Relaxed structures from a DFT study of Fe on W's site at the 1/2⟨111⟩ screw dislocation in W (Im-3m)

They can include metastable forms and reference structures, such as a clean host or a free molecule. Learned potentials proposed many of the starting structures, and made any amorphous part.

The defect in the dipole's cell (FeW692, net moment 2.7 μB), relaxed in PBEsol with the first 510 atoms held:
693
Lattice="27.0911 -24.573 1.3645 27.0911 24.573 -1.3645 0 0 8.1959" pbc="T T T"
W 27.739 21.22 -1.048
W 14.846 12.286 -0.56
W 38.057 12.286 -0.622
W 18.725 10.058 -0.394
W 34.188 10.056 -0.444
W 18.725 14.513 -0.394
W 34.188 14.516 -0.444
W 18.73 5.598 -0.292
W 22.596 7.825 -0.271
W 30.321 7.82 -0.297
W 26.46 10.053 -0.285
W 22.595 12.285 -0.315
W 30.324 12.285 -0.341
W 26.46 14.517 -0.285
W 22.596 16.746 -0.27
W 30.321 16.75 -0.297
W 30.312 3.35 -0.165
W 26.457 5.587 -0.202
W 26.457 18.983 -0.201
W 30.312 21.222 -0.164
W 18.73 1.13 -0.056
W 9.648 3.382 -0.082
W 22.593 3.359 -0.137
W 44.512 5.593 -0.102
W 26.447 1.117 -0.048
W 26.448 23.455 -0.047
W 40.648 3.377 0.072
W 9.663 7.834 0.073
W 34.16 -3.37 0.227
W 14.889 -1.138 0.218
W 38.027 -1.144 0.23
W 40.638 7.83 0.151
W 47.11 -3.366 0.29
W 13.558 5.616 0.33
W 13.552 10.061 0.293
W 4.501 -1.111 0.377
W 43.255 -1.134 0.372
W 50.966 -1.122 0.412
W 36.764 5.599 0.416
W 36.767 10.057 0.356
W 36.767 14.515 0.355
W 14.84 -5.6 0.491
W 8.349 1.134 0.536
W 47.103 1.11 0.531
W 17.436 7.83 0.506
W 32.897 7.823 0.546
W 17.432 12.285 0.46
W 32.9 12.285 0.502
W 32.897 16.749 0.546
W 38.052 -10.062 0.614
W 38.046 -5.617 0.577
W 4.494 3.365 0.618
W 21.306 10.056 0.584
W 29.036 10.053 0.603
W 25.172 12.285 0.616
W 21.306 14.514 0.584
W 29.035 14.518 0.603
W 13.577 1.143 0.677
W 36.715 1.137 0.689
W 17.444 3.369 0.681
W 32.885 3.353 0.693
W 21.307 5.595 0.679
W 29.031 5.586 0.688
W 25.172 7.822 0.658
W 25.172 16.748 0.659
W 21.307 18.976 0.68
W 29.031 18.985 0.689
W 10.966 -7.831 0.756
W 41.941 -7.835 0.835
W 10.956 -3.378 0.835
W 25.167 3.355 0.781
W 43.236 3.365 0.773
W 25.166 21.217 0.783
W 21.302 1.125 0.865
W 29.02 1.113 0.852
W 8.365 5.604 0.854
W 43.219 7.826 0.924
W 7.092 -5.594 1.009
W 41.956 -3.383 0.989
W 17.446 -1.116 1.026
W 32.874 -1.131 0.963
W 45.821 -5.601 1.074
W 39.346 1.143 1.141
W 12.257 3.415 1.137
W 39.347 5.603 1.138
W 12.257 7.837 1.137
W 39.348 10.059 1.138
W 32.874 -18.973 1.198
W 49.684 -3.36 1.23
W 7.067 -1.116 1.246
W 36.739 -3.383 1.285
W 45.821 -1.131 1.311
W 16.141 10.059 1.327
W 35.477 12.286 1.317
W 16.141 14.512 1.328
W 36.754 -7.834 1.438
W 13.556 -3.378 1.437
W 3.211 1.126 1.408
W 49.675 1.114 1.422
W 16.149 5.603 1.419
W 35.477 7.826 1.351
W 35.476 16.746 1.351
W 13.547 -12.287 1.528
W 36.758 -12.287 1.467
W 13.547 -7.831 1.515
W 35.459 3.365 1.501
W 20.017 7.828 1.501
W 23.884 10.054 1.53
W 31.611 10.053 1.461
W 20.015 12.285 1.454
W 27.748 12.285 1.518
W 23.884 14.516 1.531
W 31.611 14.518 1.461
W 20.017 16.743 1.502
W 10.935 1.141 1.594
W 41.98 1.137 1.584
W 7.069 3.37 1.591
W 45.81 3.354 1.582
W 23.882 5.591 1.617
W 31.605 5.588 1.551
W 27.747 7.82 1.56
W 27.747 16.75 1.561
W 23.882 18.98 1.618
W 31.605 18.983 1.552
W 40.643 -10.062 1.658
W 40.648 -5.617 1.696
W 16.163 1.133 1.737
W 31.592 1.111 1.744
W 20.019 3.365 1.655
W 27.739 3.351 1.683
W 27.739 21.22 1.684
W 9.673 -5.6 1.781
W 23.876 1.121 1.778
W 27.728 -23.452 1.859
W 44.527 -7.831 1.871
W 35.441 -1.134 1.903
W 10.956 5.617 1.943
W 41.931 5.599 1.859
W 41.928 10.058 1.919
W 23.865 -21.221 1.955
W 44.535 -3.37 2.048
W 40.669 -1.142 2.046
W 5.793 -3.355 2.058
W 16.145 -3.365 2.138
W 9.624 -1.138 2.056
W 38.057 7.83 2.124
W 38.057 12.286 2.11
W 35.455 -5.603 2.22
W 1.929 -1.114 2.218
W 48.393 -1.127 2.232
W 38.048 3.378 2.202
W 14.85 7.834 2.201
W 14.846 12.286 2.172
W 35.463 -14.513 2.311
W 5.783 1.13 2.329
W 52.247 1.117 2.321
W 18.725 10.058 2.338
W 34.188 10.056 2.288
W 18.725 14.513 2.338
W 34.188 14.516 2.288
W 44.537 1.116 2.394
W 14.865 3.382 2.354
W 48.383 3.351 2.439
W 18.73 5.598 2.44
W 34.182 5.592 2.377
W 30.321 7.82 2.435
W 26.46 10.053 2.447
W 22.595 12.285 2.417
W 30.324 12.285 2.391
W 26.46 14.517 2.447
W 30.321 16.75 2.435
W 39.348 -12.287 2.501
W 12.256 -10.059 2.502
W 39.347 -7.838 2.502
W 12.257 -5.603 2.502
W 39.347 -3.416 2.502
W 12.258 -1.144 2.499
W 26.457 5.587 2.53
W 22.596 7.825 2.461
W 22.596 16.746 2.462
W 26.457 18.983 2.531
W 34.158 1.115 2.613
W 9.648 3.382 2.65
W 22.593 3.359 2.595
W 30.312 3.35 2.567
W 44.512 5.593 2.63
W 30.312 21.222 2.568
W 18.73 1.13 2.676
W 26.447 1.117 2.684
W 26.448 23.455 2.685
W 43.239 -5.604 2.786
W 40.648 3.377 2.804
W 9.663 7.834 2.805
W 26.437 -21.217 2.856
W 8.368 -3.366 2.867
W 40.638 7.83 2.883
W 34.16 -3.37 2.959
W 47.11 -3.366 3.022
W 14.889 -1.138 2.95
W 38.027 -1.144 2.962
W 13.552 10.061 3.025
W 34.168 -16.743 3.132
W 4.501 -1.111 3.109
W 43.255 -1.134 3.104
W 50.966 -1.122 3.144
W 13.558 5.616 3.062
W 36.764 5.599 3.148
W 36.767 10.057 3.088
W 36.767 14.515 3.087
W 14.84 -5.6 3.223
W 17.436 7.83 3.238
W 17.432 12.285 3.192
W 32.9 12.285 3.234
W 38.052 -14.512 3.345
W 38.052 -10.062 3.346
W 38.046 -5.617 3.309
W 8.349 1.134 3.268
W 47.103 1.11 3.263
W 32.897 7.823 3.278
W 21.306 10.056 3.316
W 29.036 10.053 3.335
W 25.172 12.285 3.348
W 21.306 14.514 3.316
W 29.035 14.518 3.335
W 32.897 16.749 3.278
W 13.577 1.143 3.409
W 36.715 1.138 3.421
W 4.494 3.365 3.35
W 17.444 3.369 3.413
W 32.885 3.353 3.425
W 21.307 5.595 3.411
W 29.031 5.586 3.42
W 25.172 7.822 3.39
W 25.172 16.748 3.391
W 21.307 18.976 3.412
W 29.031 18.985 3.421
W 10.966 -7.831 3.488
W 25.167 3.355 3.513
W 43.236 3.365 3.505
W 25.166 21.217 3.515
W 41.941 -7.835 3.567
W 10.956 -3.378 3.567
W 21.302 1.125 3.597
W 29.02 1.113 3.584
W 8.365 5.604 3.586
W 7.092 -5.594 3.741
W 41.956 -3.383 3.721
W 32.874 -1.131 3.695
W 43.219 7.826 3.656
W 29.011 -21.213 3.774
W 45.821 -5.601 3.806
W 17.446 -1.116 3.758
W 32.874 -18.973 3.93
W 39.346 1.143 3.873
W 12.257 3.415 3.869
W 39.347 5.603 3.87
W 12.257 7.837 3.869
W 39.348 10.059 3.87
W 36.739 -3.383 4.017
W 49.684 -3.36 3.962
W 7.067 -1.116 3.978
W 45.821 -1.131 4.042
W 35.477 12.286 4.049
W 3.211 1.126 4.14
W 35.477 7.826 4.083
W 16.141 10.059 4.059
W 16.141 14.512 4.06
W 35.476 16.746 4.083
W 36.758 -12.287 4.199
W 13.547 -7.831 4.247
W 36.754 -7.834 4.17
W 13.556 -3.378 4.169
W 49.675 1.114 4.154
W 35.459 3.365 4.233
W 16.149 5.603 4.151
W 20.017 7.828 4.233
W 31.611 10.053 4.193
W 20.015 12.285 4.186
W 31.611 14.518 4.193
W 20.017 16.743 4.234
W 13.547 -12.287 4.26
W 10.935 1.141 4.326
W 41.98 1.137 4.316
W 7.069 3.37 4.323
W 45.811 3.354 4.314
W 23.882 5.591 4.349
W 31.605 5.588 4.283
W 27.747 7.82 4.292
W 23.884 10.054 4.262
W 27.748 12.285 4.25
W 23.884 14.516 4.263
W 27.747 16.75 4.293
W 31.605 18.983 4.283
W 40.643 -10.062 4.39
W 40.648 -5.617 4.428
W 20.019 3.365 4.387
W 27.739 3.351 4.415
W 23.882 18.98 4.35
W 27.739 21.22 4.416
W 9.673 -5.6 4.513
W 16.163 1.133 4.469
W 23.876 1.121 4.51
W 31.592 1.111 4.475
W 27.728 -23.452 4.591
W 44.527 -7.831 4.603
W 35.441 -1.134 4.635
W 41.931 5.599 4.591
W 23.865 -21.221 4.687
W 10.956 5.617 4.675
W 41.928 10.058 4.651
W 5.793 -3.355 4.79
W 44.535 -3.37 4.78
W 9.624 -1.138 4.788
W 40.669 -1.142 4.778
W 38.057 12.286 4.842
W 16.145 -3.365 4.87
W 38.048 3.378 4.934
W 14.85 7.834 4.933
W 38.057 7.83 4.856
W 14.846 12.286 4.904
W 35.463 -14.513 5.043
W 35.455 -5.603 4.952
W 1.929 -1.114 4.95
W 48.393 -1.127 4.964
W 34.188 10.056 5.02
W 34.188 14.516 5.02
W 5.783 1.13 5.061
W 44.537 1.116 5.126
W 52.247 1.117 5.053
W 14.865 3.382 5.086
W 34.182 5.592 5.109
W 18.725 10.058 5.07
W 22.595 12.285 5.149
W 30.324 12.285 5.123
W 18.725 14.513 5.07
W 39.348 -12.287 5.233
W 12.256 -10.059 5.234
W 39.347 -7.838 5.234
W 12.257 -5.603 5.234
W 39.347 -3.416 5.234
W 12.258 -1.144 5.231
W 48.383 3.351 5.171
W 18.73 5.598 5.172
W 22.596 7.825 5.193
W 30.321 7.82 5.167
W 26.46 10.053 5.179
W 26.46 14.517 5.179
W 22.596 16.746 5.194
W 30.321 16.75 5.167
W 34.158 1.115 5.345
W 22.593 3.359 5.327
W 30.312 3.35 5.299
W 26.457 5.587 5.262
W 26.457 18.983 5.263
W 30.312 21.222 5.3
W 18.73 1.13 5.408
W 26.447 1.117 5.416
W 9.648 3.382 5.382
W 44.512 5.593 5.362
W 26.448 23.455 5.417
W 43.239 -5.604 5.518
W 40.648 3.377 5.536
W 9.663 7.834 5.537
W 26.437 -21.217 5.588
W 8.368 -3.366 5.599
W 40.638 7.83 5.615
W 34.16 -3.37 5.691
W 14.889 -1.138 5.682
W 38.027 -1.144 5.694
W 47.11 -3.366 5.754
W 4.501 -1.111 5.841
W 43.255 -1.134 5.836
W 13.558 5.616 5.794
W 13.552 10.061 5.757
W 36.767 10.057 5.819
W 36.767 14.515 5.819
W 34.168 -16.743 5.864
W 50.966 -1.122 5.876
W 36.764 5.599 5.88
W 17.432 12.285 5.924
W 14.84 -5.6 5.955
W 38.046 -5.617 6.041
W 8.349 1.134 6
W 47.103 1.11 5.995
W 17.436 7.83 5.97
W 32.897 7.823 6.01
W 21.306 10.056 6.048
W 32.9 12.285 5.966
W 21.306 14.514 6.048
W 32.897 16.749 6.01
W 38.052 -14.512 6.077
W 38.052 -10.062 6.078
W 13.577 1.143 6.141
W 4.494 3.365 6.082
W 17.444 3.369 6.145
W 21.307 5.595 6.143
W 25.172 7.822 6.122
W 29.036 10.053 6.067
W 25.172 12.285 6.08
W 29.035 14.518 6.067
W 25.172 16.748 6.123
W 21.307 18.976 6.144
W 10.966 -7.831 6.22
W 36.715 1.138 6.153
W 25.167 3.355 6.245
W 32.885 3.353 6.157
W 43.236 3.365 6.237
W 29.031 5.586 6.152
W 29.031 18.985 6.153
W 25.166 21.217 6.247
W 41.941 -7.835 6.299
W 10.956 -3.378 6.299
W 21.302 1.125 6.329
W 29.02 1.113 6.316
W 8.365 5.604 6.318
W 32.874 -1.131 6.427
W 43.219 7.826 6.388
W 29.011 -21.213 6.506
W 7.092 -5.594 6.473
W 45.821 -5.601 6.538
W 41.956 -3.383 6.453
W 17.446 -1.116 6.49
W 39.346 1.143 6.604
W 12.257 3.415 6.601
W 39.347 5.603 6.602
W 12.257 7.837 6.601
W 39.348 10.059 6.602
W 32.874 -18.973 6.662
W 36.739 -3.383 6.749
W 49.684 -3.36 6.693
W 7.067 -1.116 6.71
W 45.821 -1.131 6.774
W 35.477 7.826 6.815
W 16.141 10.059 6.791
W 35.477 12.286 6.781
W 16.141 14.512 6.792
W 35.476 16.746 6.815
W 36.758 -12.287 6.931
W 36.754 -7.834 6.902
W 13.556 -3.378 6.901
W 3.211 1.126 6.872
W 49.675 1.114 6.886
W 16.149 5.603 6.883
W 31.611 10.053 6.925
W 20.015 12.285 6.918
W 31.611 14.518 6.926
W 13.547 -12.287 6.992
W 13.547 -7.831 6.979
W 41.98 1.137 7.048
W 35.459 3.365 6.965
W 45.81 3.354 7.046
W 31.605 5.588 7.015
W 20.017 7.828 6.965
W 27.747 7.82 7.024
W 23.884 10.054 6.994
W 27.748 12.285 6.982
W 23.884 14.516 6.995
W 20.017 16.743 6.966
W 27.747 16.75 7.025
W 31.605 18.983 7.016
W 40.643 -10.062 7.122
W 10.935 1.141 7.058
W 7.069 3.37 7.055
W 20.019 3.365 7.119
W 27.739 3.351 7.147
W 23.882 5.591 7.081
W 23.882 18.98 7.082
W 9.673 -5.6 7.245
W 40.648 -5.617 7.16
W 16.163 1.133 7.201
W 23.876 1.121 7.242
W 31.592 1.111 7.208
W 27.728 -23.452 7.323
W 44.527 -7.831 7.335
W 41.931 5.599 7.323
W 23.865 -21.221 7.419
W 35.441 -1.134 7.367
W 10.956 5.617 7.407
W 41.928 10.058 7.383
W 5.793 -3.355 7.522
W 44.535 -3.37 7.512
W 9.624 -1.138 7.52
W 40.669 -1.142 7.51
W 16.145 -3.365 7.602
W 38.057 7.83 7.588
W 35.455 -5.603 7.684
W 1.929 -1.114 7.682
W 48.393 -1.127 7.696
W 38.048 3.378 7.666
W 14.85 7.834 7.665
W 35.463 -14.513 7.775
W 5.783 1.13 7.793
W 52.247 1.117 7.785
W 14.865 3.382 7.819
W 34.182 5.592 7.841
W 44.537 1.116 7.858
W 48.383 3.351 7.903
W 39.348 -12.287 7.966
W 12.256 -10.059 7.966
W 39.347 -7.838 7.966
W 12.257 -5.603 7.966
W 39.347 -3.416 7.966
W 12.258 -1.144 7.963
W 34.158 1.115 8.077
W 43.239 -5.604 8.25
W 26.437 -21.217 8.32
W 8.368 -3.366 8.331
W 34.168 -16.743 8.596
W 38.052 -14.512 8.809
W 29.011 -21.213 9.238
W 18.72 -3.355 0.215
W 47.091 5.591 0.723
W 29.01 -3.362 1.044
W 25.157 -1.12 0.955
W 25.147 -18.982 1.108
W 25.147 -5.597 1.108
W 21.293 -3.353 1.072
W 21.285 -16.748 1.205
W 29.007 -16.744 1.177
W 25.144 -14.507 1.193
W 21.289 -12.28 1.249
W 29.002 -12.281 1.223
Fe 25.146 -10.054 1.193
W 21.291 -7.825 1.204
W 29 -7.831 1.178
W 32.872 -5.6 1.199
W 32.877 -14.513 1.301
W 17.419 -10.056 1.35
W 32.877 -10.059 1.301
W 17.423 -5.594 1.262
W 17.418 -14.515 1.351
W 20.013 -1.113 1.896
W 27.728 -1.123 1.861
W 27.721 -18.979 2.021
W 27.719 -5.597 2.022
W 23.866 -3.357 1.955
W 31.584 -3.367 1.984
W 23.859 -16.746 2.079
W 31.586 -16.743 2.137
W 27.717 -14.512 2.11
W 23.865 -12.269 2.116
W 27.701 -10.056 2.101
W 23.865 -7.838 2.072
W 31.582 -7.83 2.138
W 20.002 -5.592 2.087
W 19.997 -14.515 2.177
W 31.585 -12.284 2.185
W 19.998 -10.054 2.179
W 16.129 -12.286 2.321
W 35.462 -10.06 2.311
W 16.13 -7.827 2.288
W 22.585 -1.115 2.787
W 30.302 -1.128 2.774
W 22.576 -5.591 2.95
W 18.72 -3.355 2.947
W 26.437 -3.36 2.857
W 22.574 -18.984 2.951
W 30.296 -18.975 2.96
W 26.432 -16.745 2.981
W 22.571 -14.514 3.036
W 26.421 -12.267 3.013
W 22.589 -10.053 3.026
W 26.419 -7.844 2.967
W 30.293 -5.599 2.959
W 18.708 -16.748 3.094
W 30.295 -14.513 3.055
W 18.708 -12.285 3.138
W 30.293 -10.057 3.055
W 18.71 -7.824 3.093
W 34.167 -7.831 3.134
W 34.171 -12.286 3.179
W 14.839 -10.058 3.283
W 47.091 5.591 3.455
W 25.157 -1.12 3.687
W 25.147 -18.982 3.84
W 25.147 -5.594 3.839
W 21.294 -3.354 3.804
W 29.009 -3.362 3.776
W 21.285 -16.747 3.936
W 29.007 -16.744 3.91
W 25.144 -14.511 3.924
W 25.144 -10.054 3.909
W 21.287 -7.824 3.936
W 29.003 -7.829 3.909
W 32.872 -5.6 3.931
W 32.877 -14.513 4.033
W 21.284 -12.283 3.981
W 29.005 -12.283 3.955
W 32.875 -10.059 4.033
W 17.423 -5.594 3.994
W 17.418 -14.515 4.083
W 17.419 -10.056 4.083
W 20.013 -1.113 4.628
W 27.728 -1.124 4.593
W 23.865 -3.355 4.687
W 31.584 -3.367 4.716
W 27.721 -18.978 4.754
W 23.858 -16.747 4.811
W 27.715 -14.508 4.839
W 27.713 -10.055 4.837
W 23.861 -7.827 4.807
W 20.001 -5.59 4.819
W 27.716 -5.6 4.751
W 31.585 -16.742 4.87
W 19.996 -14.516 4.91
W 23.859 -12.279 4.851
W 31.587 -12.285 4.917
W 20.003 -10.054 4.909
W 31.584 -7.83 4.87
W 35.462 -10.06 5.043
W 16.13 -7.827 5.02
W 16.129 -12.286 5.054
W 22.585 -1.116 5.519
W 30.302 -1.128 5.506
W 26.437 -3.359 5.589
W 22.574 -18.984 5.683
W 30.296 -18.975 5.692
W 26.432 -16.745 5.713
W 26.429 -7.829 5.715
W 22.578 -5.595 5.684
W 30.294 -5.598 5.692
W 18.721 -3.356 5.678
W 18.709 -16.748 5.825
W 22.574 -14.509 5.771
W 30.295 -14.513 5.787
W 26.428 -12.279 5.76
W 22.576 -10.053 5.772
W 30.288 -10.057 5.789
W 18.71 -7.824 5.825
W 18.707 -12.285 5.87
W 34.17 -12.286 5.911
W 34.166 -7.831 5.865
W 14.839 -10.058 6.015
W 47.091 5.591 6.187
W 25.157 -1.12 6.419
W 21.293 -3.353 6.535
W 29.009 -3.363 6.508
W 25.147 -18.982 6.572
W 29.006 -16.743 6.642
W 29.003 -7.829 6.642
W 25.147 -5.593 6.572
W 21.285 -16.748 6.668
W 25.143 -14.511 6.657
W 21.285 -12.283 6.713
W 29.005 -12.283 6.687
W 25.144 -10.053 6.672
W 21.287 -7.823 6.668
W 17.423 -5.593 6.727
W 32.872 -5.6 6.663
W 17.418 -14.515 6.815
W 32.877 -14.513 6.765
W 17.421 -10.056 6.815
W 32.876 -10.059 6.765
W 27.728 -1.123 7.325
W 23.866 -3.356 7.419
W 31.584 -3.366 7.448
W 20.013 -1.113 7.36
W 27.721 -18.979 7.485
W 23.858 -16.747 7.543
W 27.719 -5.595 7.485
W 31.586 -16.743 7.601
W 19.996 -14.516 7.642
W 27.717 -14.512 7.573
W 23.868 -12.264 7.598
W 31.586 -12.285 7.649
W 19.999 -10.054 7.643
W 27.697 -10.055 7.584
W 23.867 -7.838 7.553
W 31.583 -7.83 7.602
W 20.002 -5.591 7.551
W 16.128 -12.286 7.786
W 35.462 -10.06 7.775
W 16.129 -7.827 7.752
W 30.302 -1.128 8.239
W 26.436 -3.36 8.322
W 22.585 -1.116 8.251
W 22.574 -18.984 8.415
W 30.296 -18.975 8.424
W 26.431 -16.744 8.445
W 26.423 -7.838 8.45
W 22.576 -5.591 8.413
W 30.293 -5.599 8.424
W 22.572 -14.513 8.5
W 30.295 -14.512 8.519
W 26.423 -12.269 8.495
W 22.589 -10.052 8.507
W 30.292 -10.057 8.519
W 18.708 -16.748 8.558
W 18.709 -12.284 8.602
W 34.17 -12.286 8.643
W 18.711 -7.824 8.557
W 34.167 -7.831 8.597
W 14.839 -10.058 8.747
